Relaxed structures from a DFT study of the fcc Cu(111) / 7 atomic planes of Ta-terminated rock-salt TaN(111) / 4 atomic planes of hcp Ru(0001) / fcc Cu(111) junction

They can include metastable forms and reference structures, such as a clean host or a free molecule. Learned potentials proposed many of the starting structures, and made any amorphous part.

The stack (Cu128N27Ru48Ta36), relaxed in r2SCAN under constraints:
239
Lattice="9.2216 0 0 -4.6108 7.9861 0 0 0 51" pbc="T T F"
Cu 5.32 0.205 6.5
Cu 2.837 0.819 6.5
Cu 0.355 1.433 6.5
Cu 7.094 2.048 6.5
Cu 4.611 2.662 6.5
Cu 2.128 3.276 6.5
Cu -0.355 3.891 6.5
Cu 6.384 4.505 6.5
Cu 3.901 5.119 6.5
Cu 1.419 5.734 6.5
Cu -1.064 6.348 6.5
Cu -3.547 6.962 6.5
Cu 3.192 7.577 6.5
Cu 1.419 0.41 8.548
Cu 8.158 1.024 8.548
Cu 5.675 1.638 8.548
Cu 3.192 2.252 8.548
Cu 0.709 2.867 8.548
Cu -1.773 3.481 8.548
Cu 4.965 4.095 8.548
Cu 2.483 4.71 8.548
Cu 0 5.324 8.548
Cu -2.483 5.938 8.548
Cu 4.256 6.553 8.548
Cu 1.773 7.167 8.548
Cu -0.709 7.781 8.548
Cu 6.735 0.592 10.583
Cu 4.255 1.22 10.571
Cu 1.8 1.866 10.58
Cu -0.706 2.447 10.604
Cu 6.041 3.022 10.582
Cu 3.558 3.682 10.584
Cu 1.059 4.297 10.606
Cu -1.425 4.901 10.611
Cu 5.323 5.505 10.577
Cu 2.82 6.135 10.574
Cu 0.309 6.76 10.581
Cu -2.142 7.37 10.588
Cu -4.603 7.984 10.577
Cu 5.317 0.236 12.628
Cu 2.872 0.795 12.628
Cu 0.486 1.45 12.599
Cu 4.58 2.632 12.627
Cu 6.34 4.365 12.612
Cu 3.872 5.162 12.604
Cu 1.321 5.827 12.601
Cu -3.586 6.896 12.616
Cu 3.246 7.56 12.601
Cu 7.152 1.951 12.682
Cu 2.177 3.354 12.685
Cu -0.351 3.879 12.662
Cu -1.168 6.337 12.694
Cu 8.662 0.88 14.646
Cu 2.332 5.172 14.641
Cu 5.605 1.833 14.749
Cu 0.836 2.987 14.729
Cu -1.684 3.273 14.737
Cu 4.49 4.074 14.674
Cu -0.18 5.326 14.736
Cu -2.776 5.535 14.674
Cu 2.006 7.59 14.677
Cu -2.909 7.949 14.671
Cu 3.072 2.064 14.765
Cu -0.478 7.722 14.76
Ta 4.25 6.543 16.324
Ta 1.156 1.243 16.817
Ta 7.339 1.249 16.821
Ta 2.709 3.852 16.801
Ta 5.88 3.883 16.824
Ta -1.839 6.52 16.831
Ta 1.178 6.479 16.834
Ta -0.337 3.87 16.915
Ta 4.296 1.203 16.993
N 8.84 0.109 17.836
N 2.907 5.759 17.844
N 5.957 0.227 18.114
N 2.63 0.326 18.075
N 4.249 3.094 18.065
N 5.829 5.64 18.083
N 1.271 2.953 18.188
N 7.357 2.999 18.182
N -0.362 5.613 18.171
Ta -0.294 1.919 19.271
Ta 5.745 2.077 19.293
Ta 1.368 4.815 19.272
Ta 4.182 4.846 19.309
Ta -3.531 7.457 19.29
Ta -0.353 7.455 19.278
Ta 2.842 7.363 19.407
Ta 2.859 2.045 19.488
Ta -1.789 4.704 19.565
N -0.108 3.733 20.544
N 7.339 1.291 20.605
N 5.729 3.852 20.596
N 1.123 6.513 20.599
N -1.897 6.619 20.594
N 4.502 1.051 20.691
N 1.182 1.192 20.667
N 2.738 3.909 20.675
N 4.488 6.41 20.733
Ta 8.828 0.222 21.893
Ta 2.82 0.409 21.881
Ta 4.244 2.864 21.861
Ta 7.416 3.108 21.878
Ta -0.39 5.526 21.876
Ta 2.787 5.743 21.896
Ta 6.054 0.187 21.969
Ta 1.311 2.927 22.026
Ta 6.015 5.541 22.019
N -0.31 2.032 23.1
N 4.33 4.705 23.078
N -0.26 7.371 23.083
N 5.894 2.058 23.172
N 1.277 4.757 23.203
N -3.337 7.397 23.181
N 2.835 2.051 23.348
N -1.76 4.697 23.414
N 2.862 7.355 23.409
Ta 4.368 1.115 24.528
Ta 1.249 1.185 24.53
Ta 7.468 1.204 24.547
Ta -0.216 3.765 24.537
Ta 5.842 3.834 24.548
Ta 2.865 3.857 24.539
Ta -1.746 6.534 24.549
Ta 1.233 6.512 24.548
Ta 4.388 6.422 24.552
Ru -2.645 5.959 26.746
Ru 6.575 0.637 26.755
Ru 2.152 0.671 26.77
Ru -0.247 2.041 26.769
Ru 4.343 2.145 26.765
Ru 1.966 3.298 26.753
Ru 6.77 3.328 26.758
Ru 4.362 4.701 26.771
Ru -0.268 4.809 26.779
Ru 2.156 5.989 26.759
Ru -0.252 7.369 26.769
Ru 4.343 7.475 26.766
Ru 2.824 2.043 28.945
Ru -1.788 4.703 28.945
Ru 2.822 7.364 28.944
Ru 0.543 0.718 28.964
Ru 5.109 0.726 28.964
Ru 7.432 2.011 28.968
Ru 0.497 3.389 28.967
Ru 5.153 3.379 28.965
Ru 2.819 4.675 28.966
Ru 0.54 6.043 28.963
Ru 5.108 6.048 28.964
Ru -1.793 7.337 28.966
Ru 2.06 0.711 31.087
Ru 6.657 0.7 31.087
Ru -0.251 2.039 31.083
Ru 4.359 2.047 31.088
Ru 2.047 3.366 31.095
Ru 6.675 3.367 31.09
Ru -0.255 4.708 31.1
Ru 4.359 4.701 31.068
Ru -2.565 6.028 31.081
Ru 2.057 6.028 31.087
Ru -0.255 7.364 31.074
Ru 4.357 7.37 31.081
Ru 0.512 0.703 33.179
Ru 5.131 0.704 33.173
Ru 2.832 2.049 33.188
Ru 7.437 2.03 33.183
Ru 0.518 3.368 33.189
Ru 5.137 3.38 33.167
Ru -1.795 4.709 33.187
Ru 2.831 4.706 33.179
Ru 0.503 6.037 33.181
Ru 5.128 6.03 33.17
Ru 2.823 7.348 33.174
Ru -1.803 7.374 33.168
Cu 6.679 0.552 35.317
Cu 2.036 0.837 35.338
Cu -0.22 2.003 35.349
Cu 4.509 2.099 35.31
Cu 6.763 3.324 35.34
Cu 2.087 3.426 35.346
Cu -0.318 4.689 35.347
Cu 4.441 4.7 35.349
Cu 1.958 5.953 35.338
Cu -2.609 6.118 35.347
Cu 4.319 7.298 35.346
Cu -0.384 7.421 35.306
Cu -0.235 0.588 37.431
Cu 1.5 2.323 37.427
Cu -0.965 3.056 37.425
Cu 5.686 3.642 37.447
Cu 3.273 4.21 37.433
Cu 0.911 4.845 37.434
Cu -1.586 5.429 37.433
Cu 5.095 6.066 37.408
Cu 2.685 6.783 37.447
Cu 6.456 1.286 37.521
Cu 3.927 1.688 37.53
Cu 0.247 7.287 37.542
Cu -2.319 7.791 37.459
Cu 7.566 0.158 39.507
Cu 5.084 0.756 39.543
Cu 2.565 1.338 39.522
Cu 0.1 1.989 39.496
Cu 6.857 2.64 39.517
Cu 4.362 3.202 39.508
Cu 1.897 3.796 39.497
Cu -0.564 4.446 39.497
Cu 6.158 5.066 39.483
Cu 3.678 5.656 39.483
Cu 1.227 6.26 39.522
Cu -1.28 6.882 39.514
Cu -3.798 7.504 39.486
Cu 3.663 0.338 41.544
Cu 1.18 0.952 41.544
Cu 7.919 1.566 41.544
Cu 5.436 2.181 41.544
Cu 2.953 2.795 41.544
Cu 0.471 3.409 41.544
Cu -2.012 4.024 41.544
Cu 4.727 4.638 41.544
Cu 2.244 5.252 41.544
Cu -0.239 5.867 41.544
Cu -2.721 6.481 41.544
Cu 4.017 7.095 41.544
Cu 1.535 7.709 41.544
Cu -0.239 0.542 43.592
Cu 6.5 1.157 43.592
Cu 4.017 1.771 43.592
Cu 1.535 2.385 43.592
Cu -0.948 3 43.592
Cu 5.791 3.614 43.592
Cu 3.308 4.228 43.592
Cu 0.825 4.843 43.592
Cu -1.657 5.457 43.592
Cu 5.081 6.071 43.592
Cu 2.599 6.686 43.592
Cu 0.116 7.3 43.592
Cu -2.367 7.914 43.592

The stack (Cu129N27Ru48Ta36), relaxed in r2SCAN under constraints:
240
Lattice="9.2216 0 0 -4.6108 7.9861 0 0 0 51" pbc="T T F"
Cu 5.32 0.205 6.5
Cu 2.837 0.819 6.5
Cu 0.355 1.433 6.5
Cu 7.094 2.048 6.5
Cu 4.611 2.662 6.5
Cu 2.128 3.276 6.5
Cu -0.355 3.891 6.5
Cu 6.384 4.505 6.5
Cu 3.901 5.119 6.5
Cu 1.419 5.734 6.5
Cu -1.064 6.348 6.5
Cu -3.547 6.962 6.5
Cu 3.192 7.577 6.5
Cu 1.419 0.41 8.548
Cu 8.158 1.024 8.548
Cu 5.675 1.638 8.548
Cu 3.192 2.252 8.548
Cu 0.709 2.867 8.548
Cu -1.773 3.481 8.548
Cu 4.965 4.095 8.548
Cu 2.483 4.71 8.548
Cu 0 5.324 8.548
Cu -2.483 5.938 8.548
Cu 4.256 6.553 8.548
Cu 1.773 7.167 8.548
Cu -0.709 7.781 8.548
Cu 0.01 0.008 10.556
Cu 6.713 0.623 10.567
Cu 4.25 1.224 10.586
Cu 1.791 1.857 10.595
Cu -0.711 2.45 10.623
Cu 6.031 3.039 10.595
Cu 3.541 3.665 10.579
Cu 1.059 4.295 10.63
Cu -1.42 4.903 10.628
Cu 5.325 5.497 10.557
Cu 2.809 6.14 10.558
Cu 0.323 6.758 10.6
Cu -2.115 7.372 10.575
Cu 3.85 5.118 12.537
Cu -3.531 6.912 12.526
Cu 3.184 7.632 12.514
Cu 0.47 1.439 12.629
Cu 6.339 4.389 12.637
Cu 1.338 5.824 12.647
Cu 5.301 0.241 12.655
Cu 2.868 0.794 12.654
Cu 7.12 1.997 12.709
Cu 4.574 2.636 12.655
Cu 2.16 3.327 12.72
Cu -0.351 3.874 12.709
Cu -1.141 6.328 12.719
Cu 4.213 6.598 14.391
Cu 8.581 1.029 14.707
Cu 4.486 4.082 14.713
Cu 2.27 5.092 14.732
Cu -2.767 5.547 14.731
Cu 1.968 7.573 14.723
Cu -2.963 7.98 14.698
Cu 5.599 1.824 14.8
Cu 3.085 2.055 14.819
Cu 0.85 2.978 14.805
Cu -1.713 3.307 14.808
Cu -0.201 5.319 14.813
Cu -0.522 7.708 14.798
Ta 1.165 1.214 16.901
Ta 7.302 1.222 16.919
Ta 2.712 3.78 16.902
Ta 5.859 3.807 16.905
Ta 1.188 6.429 16.906
Ta 4.315 6.388 16.856
Ta -1.835 6.486 16.905
Ta -0.326 3.816 17.015
Ta 4.3 1.136 17.064
N 8.838 0.189 18.004
N 2.627 0.259 18.195
N 4.259 3.014 18.169
N 5.924 5.541 18.25
N -0.364 5.626 18.209
N 2.693 5.576 18.193
N 5.978 0.148 18.26
N 1.312 2.883 18.299
N 7.328 2.935 18.286
Ta -0.292 1.897 19.383
Ta 5.724 1.988 19.43
Ta 4.275 4.777 19.415
Ta -3.518 7.344 19.434
Ta -0.331 7.419 19.407
Ta 1.091 4.667 19.512
Ta 2.917 1.965 19.582
Ta -1.691 4.639 19.644
Ta 2.93 7.28 19.552
N 1.232 1.11 20.727
N 7.354 1.198 20.709
N 5.808 3.772 20.706
N 2.765 3.853 20.699
N -1.888 6.538 20.7
N 1.22 6.485 20.677
N -0.131 3.536 20.83
N 4.512 0.97 20.876
N 4.528 6.295 20.91
Ta 8.888 0.149 21.977
Ta 2.837 0.298 22.029
Ta 4.269 2.798 21.993
Ta 7.443 2.987 22.04
Ta -0.298 5.462 21.954
Ta 2.822 5.628 22.005
Ta 6.098 0.095 22.127
Ta 1.479 2.78 22.136
Ta -3.13 5.428 22.15
N -0.205 1.943 23.213
N 4.392 4.61 23.208
N -0.206 7.263 23.212
N 5.944 1.957 23.305
N 1.334 4.625 23.311
N -3.276 7.284 23.313
N 2.925 1.92 23.527
N -1.661 4.602 23.52
N 2.937 7.242 23.519
Ta 4.461 0.996 24.659
Ta 1.308 1.062 24.682
Ta 7.55 1.088 24.68
Ta -0.151 3.655 24.655
Ta 2.939 3.748 24.674
Ta 5.924 3.73 24.673
Ta 4.463 6.316 24.663
Ta -1.67 6.418 24.689
Ta 1.308 6.393 24.681
Ru 6.649 0.523 26.882
Ru 2.229 0.556 26.894
Ru -0.175 1.928 26.9
Ru 4.416 2.031 26.902
Ru 2.036 3.184 26.878
Ru 6.842 3.215 26.889
Ru 4.437 4.587 26.896
Ru -0.193 4.695 26.901
Ru -2.575 5.844 26.874
Ru 2.233 5.878 26.887
Ru -0.171 7.252 26.9
Ru 4.415 7.357 26.897
Ru 0.616 0.604 29.094
Ru 5.184 0.613 29.097
Ru 2.9 1.928 29.074
Ru 7.504 1.895 29.1
Ru 0.572 3.274 29.092
Ru 5.228 3.264 29.093
Ru -1.711 4.589 29.07
Ru 2.894 4.561 29.096
Ru 0.618 5.929 29.095
Ru 5.181 5.937 29.09
Ru -1.714 7.223 29.096
Ru 2.897 7.253 29.076
Ru 2.133 0.592 31.206
Ru 6.733 0.591 31.227
Ru -0.178 1.929 31.198
Ru 4.432 1.931 31.218
Ru 2.123 3.252 31.207
Ru 6.747 3.256 31.206
Ru -0.177 4.599 31.206
Ru 4.437 4.585 31.185
Ru -2.49 5.915 31.192
Ru 2.139 5.917 31.217
Ru -0.176 7.25 31.201
Ru 4.431 7.256 31.209
Ru 0.581 0.594 33.3
Ru 5.2 0.589 33.318
Ru 2.887 1.919 33.311
Ru 7.513 1.945 33.315
Ru 0.596 3.267 33.299
Ru 5.203 3.259 33.302
Ru -1.716 4.597 33.302
Ru 2.917 4.586 33.3
Ru 0.588 5.92 33.309
Ru 5.209 5.911 33.295
Ru 2.902 7.247 33.326
Ru -1.719 7.251 33.298
Cu 1.233 1.953 35.441
Cu 3.562 0.508 35.483
Cu 8.197 0.686 35.495
Cu 5.936 1.894 35.49
Cu 3.709 3.108 35.468
Cu -0.912 3.427 35.484
Cu 1.513 4.64 35.46
Cu 6.005 4.574 35.491
Cu 3.748 5.866 35.487
Cu -0.939 5.977 35.487
Cu -3.354 7.244 35.481
Cu 1.406 7.248 35.498
Cu 6.607 0.655 37.548
Cu 9.156 0.008 37.587
Cu 4.18 1.396 37.593
Cu -0.829 2.381 37.606
Cu 5.872 3.171 37.578
Cu 3.326 3.865 37.65
Cu -1.606 4.912 37.574
Cu 5.169 5.622 37.572
Cu 2.593 6.217 37.571
Cu 0.172 6.818 37.573
Cu -2.188 7.442 37.586
Cu 1.722 1.894 37.71
Cu 0.8 4.29 37.658
Cu 5.179 0.259 39.628
Cu 6.922 2.1 39.632
Cu 6.218 4.57 39.645
Cu 1.256 5.79 39.645
Cu -1.207 6.381 39.641
Cu -3.669 7.024 39.647
Cu 3.048 7.645 39.625
Cu 2.729 0.862 39.672
Cu 0.214 1.476 39.666
Cu 4.451 2.748 39.652
Cu 1.97 3.349 39.688
Cu -0.542 3.92 39.665
Cu 3.75 5.222 39.655
Cu 1.264 0.464 41.69
Cu 8.002 1.078 41.69
Cu 5.52 1.693 41.69
Cu 3.037 2.307 41.69
Cu 0.554 2.921 41.69
Cu -1.929 3.536 41.69
Cu 4.81 4.15 41.69
Cu 2.328 4.764 41.69
Cu -0.155 5.379 41.69
Cu -2.638 5.993 41.69
Cu 4.101 6.607 41.69
Cu 1.618 7.222 41.69
Cu -0.864 7.836 41.69
Cu 9.066 0.055 43.737
Cu 6.584 0.669 43.737
Cu 4.101 1.283 43.737
Cu 1.618 1.898 43.737
Cu -0.864 2.512 43.737
Cu 5.874 3.126 43.737
Cu 3.392 3.741 43.737
Cu 0.909 4.355 43.737
Cu -1.574 4.969 43.737
Cu 5.165 5.583 43.737
Cu 2.682 6.198 43.737
Cu 0.2 6.812 43.737
Cu -2.283 7.426 43.737

The stack (Cu128N27Ru48Ta36), relaxed in r2SCAN under constraints:
239
Lattice="9.2216 0 0 -4.6108 7.9861 0 0 0 51" pbc="T T F"
Cu 5.32 0.205 6.5
Cu 2.837 0.819 6.5
Cu 0.355 1.433 6.5
Cu 7.094 2.048 6.5
Cu 4.611 2.662 6.5
Cu 2.128 3.276 6.5
Cu -0.355 3.891 6.5
Cu 6.384 4.505 6.5
Cu 3.901 5.119 6.5
Cu 1.419 5.734 6.5
Cu -1.064 6.348 6.5
Cu -3.547 6.962 6.5
Cu 3.192 7.577 6.5
Cu 1.419 0.41 8.548
Cu 8.158 1.024 8.548
Cu 5.675 1.638 8.548
Cu 3.192 2.252 8.548
Cu 0.709 2.867 8.548
Cu -1.773 3.481 8.548
Cu 4.965 4.095 8.548
Cu 2.483 4.71 8.548
Cu 0 5.324 8.548
Cu -2.483 5.938 8.548
Cu 4.256 6.553 8.548
Cu 1.773 7.167 8.548
Cu -0.709 7.781 8.548
Cu 0.006 0 10.578
Cu 6.734 0.594 10.584
Cu 4.254 1.222 10.571
Cu 1.799 1.867 10.58
Cu -0.708 2.448 10.605
Cu 6.04 3.024 10.583
Cu 3.556 3.684 10.584
Cu 1.058 4.298 10.605
Cu -1.427 4.903 10.611
Cu 5.322 5.507 10.577
Cu 2.819 6.137 10.574
Cu 0.307 6.762 10.58
Cu -2.144 7.372 10.588
Cu 5.314 0.239 12.628
Cu 2.869 0.799 12.629
Cu 0.484 1.454 12.6
Cu 4.577 2.636 12.628
Cu 6.337 4.369 12.613
Cu 3.87 5.165 12.603
Cu 1.319 5.83 12.599
Cu -3.587 6.899 12.615
Cu 3.244 7.563 12.605
Cu 7.149 1.955 12.684
Cu 2.174 3.358 12.685
Cu -0.355 3.883 12.663
Cu -1.17 6.341 12.692
Cu 8.654 0.894 14.647
Cu 2.329 5.184 14.641
Cu 0.83 3 14.73
Cu -1.692 3.283 14.738
Cu 4.483 4.081 14.675
Cu -0.185 5.336 14.736
Cu -2.782 5.544 14.674
Cu 2 7.602 14.678
Cu -2.918 7.958 14.671
Cu 5.598 1.842 14.751
Cu 3.063 2.072 14.765
Cu -0.486 7.732 14.761
Ta 4.244 6.554 16.322
Ta 1.148 1.253 16.817
Ta 7.331 1.259 16.822
Ta 2.701 3.863 16.801
Ta 5.873 3.894 16.825
Ta -1.847 6.531 16.831
Ta 1.171 6.49 16.834
Ta -0.345 3.881 16.916
Ta 4.288 1.214 16.994
N 8.833 0.117 17.835
N 2.901 5.77 17.842
N 5.948 0.238 18.113
N 2.623 0.337 18.076
N 4.241 3.104 18.067
N 5.82 5.652 18.083
N 1.263 2.964 18.188
N 7.351 3.01 18.183
N -0.369 5.623 18.172
Ta -0.301 1.928 19.27
Ta 5.739 2.089 19.295
Ta 1.361 4.826 19.271
Ta 4.172 4.856 19.308
Ta -3.538 7.47 19.29
Ta -0.361 7.464 19.278
Ta 2.833 7.374 19.406
Ta 2.85 2.056 19.491
Ta -1.799 4.715 19.564
N -0.119 3.746 20.54
N 7.332 1.302 20.607
N 5.719 3.863 20.597
N 1.114 6.524 20.6
N -1.904 6.63 20.596
N 4.494 1.061 20.69
N 1.172 1.204 20.671
N 2.73 3.921 20.677
N 4.478 6.422 20.73
Ta 8.818 0.232 21.896
Ta 2.811 0.421 21.88
Ta 4.235 2.874 21.86
Ta 7.407 3.121 21.878
Ta -0.397 5.537 21.878
Ta 2.778 5.756 21.899
Ta 6.045 0.198 21.97
Ta 1.295 2.944 22.024
Ta 6.005 5.552 22.018
N -0.321 2.043 23.1
N 4.321 4.717 23.078
N -0.271 7.384 23.083
N 5.885 2.071 23.173
N 1.268 4.77 23.207
N -3.347 7.409 23.182
N 2.822 2.065 23.345
N -1.772 4.711 23.416
N 2.851 7.367 23.413
Ta 4.356 1.13 24.529
Ta 1.239 1.198 24.53
Ta 7.458 1.216 24.548
Ta -0.228 3.778 24.538
Ta 5.831 3.847 24.549
Ta 2.857 3.869 24.541
Ta 1.222 6.525 24.55
Ta 4.378 6.434 24.555
Ta -1.757 6.548 24.553
Ru 6.563 0.649 26.756
Ru 2.142 0.686 26.771
Ru -0.257 2.054 26.767
Ru 4.333 2.161 26.767
Ru 1.956 3.311 26.754
Ru 6.759 3.343 26.76
Ru 4.352 4.714 26.779
Ru -0.28 4.825 26.777
Ru -2.657 5.973 26.751
Ru 2.146 6.003 26.762
Ru -0.262 7.383 26.772
Ru 4.331 7.488 26.769
Ru 2.815 2.056 28.949
Ru -1.801 4.718 28.949
Ru 2.814 7.377 28.95
Ru 0.535 0.728 28.965
Ru 5.099 0.741 28.969
Ru 7.419 2.025 28.967
Ru 0.489 3.404 28.964
Ru 5.141 3.395 28.974
Ru 2.812 4.69 28.974
Ru 0.533 6.057 28.966
Ru 5.097 6.06 28.975
Ru -1.803 7.349 28.97
Ru 2.051 0.724 31.08
Ru 6.651 0.715 31.077
Ru -0.261 2.054 31.053
Ru 4.35 2.06 31.091
Ru 2.037 3.381 31.084
Ru 6.661 3.381 31.083
Ru -0.267 4.72 31.079
Ru 4.349 4.715 31.09
Ru -2.575 6.044 31.091
Ru 2.049 6.043 31.093
Ru -0.263 7.376 31.069
Ru 4.347 7.385 31.088
Ru 0.5 0.733 33.17
Ru 5.133 0.71 33.174
Ru 2.812 2.057 33.19
Ru 7.433 2.056 33.171
Ru 0.501 3.378 33.173
Ru 5.12 3.379 33.19
Ru -1.804 4.711 33.186
Ru 2.809 4.718 33.195
Ru 0.487 6.038 33.176
Ru 5.121 6.051 33.195
Ru -1.797 7.397 33.179
Ru 2.811 7.378 33.194
Cu 3.701 0.8 35.324
Cu -1.199 6.081 35.335
Cu 1.261 7.213 35.343
Cu 8.229 0.705 35.365
Cu 5.996 1.965 35.355
Cu 1.305 2.134 35.364
Cu -1.091 3.368 35.366
Cu 3.662 3.402 35.372
Cu 1.173 4.656 35.356
Cu 5.836 4.771 35.372
Cu 3.547 6.013 35.374
Cu -3.35 7.533 35.352
Cu 7.545 1.798 37.448
Cu 4.371 4.803 37.425
Cu 1.965 5.516 37.448
Cu 5.767 0.036 37.532
Cu 0.789 1.052 37.459
Cu 4.967 2.392 37.462
Cu 2.535 2.942 37.458
Cu 0.176 3.583 37.452
Cu -2.297 4.177 37.457
Cu -0.454 6.049 37.545
Cu -3.019 6.532 37.472
Cu 3.677 7.303 37.452
Cu 3.228 0.442 37.572
Cu 1.853 0.077 39.546
Cu 8.605 0.726 39.518
Cu 6.142 1.381 39.537
Cu 3.649 1.949 39.533
Cu 1.177 2.536 39.519
Cu -1.28 3.185 39.52
Cu 5.445 3.809 39.502
Cu 2.963 4.398 39.5
Cu 0.513 5.001 39.535
Cu -1.986 5.625 39.531
Cu 4.716 6.242 39.504
Cu 2.244 6.879 39.52
Cu -0.23 7.483 39.562
Cu 7.207 0.306 41.563
Cu 4.724 0.92 41.563
Cu 2.242 1.535 41.563
Cu -0.241 2.149 41.563
Cu 6.498 2.763 41.563
Cu 4.015 3.378 41.563
Cu 1.532 3.992 41.563
Cu -0.951 4.606 41.563
Cu 5.788 5.221 41.563
Cu 3.306 5.835 41.563
Cu 0.823 6.449 41.563
Cu -1.66 7.064 41.563
Cu -4.143 7.678 41.563
Cu 3.306 0.511 43.611
Cu 0.823 1.125 43.611
Cu 7.562 1.74 43.611
Cu 5.079 2.354 43.611
Cu 2.596 2.968 43.611
Cu 0.114 3.582 43.611
Cu -2.369 4.197 43.611
Cu 4.37 4.811 43.611
Cu 1.887 5.425 43.611
Cu -0.596 6.04 43.611
Cu -3.079 6.654 43.611
Cu 3.66 7.268 43.611
Cu 1.178 7.883 43.611
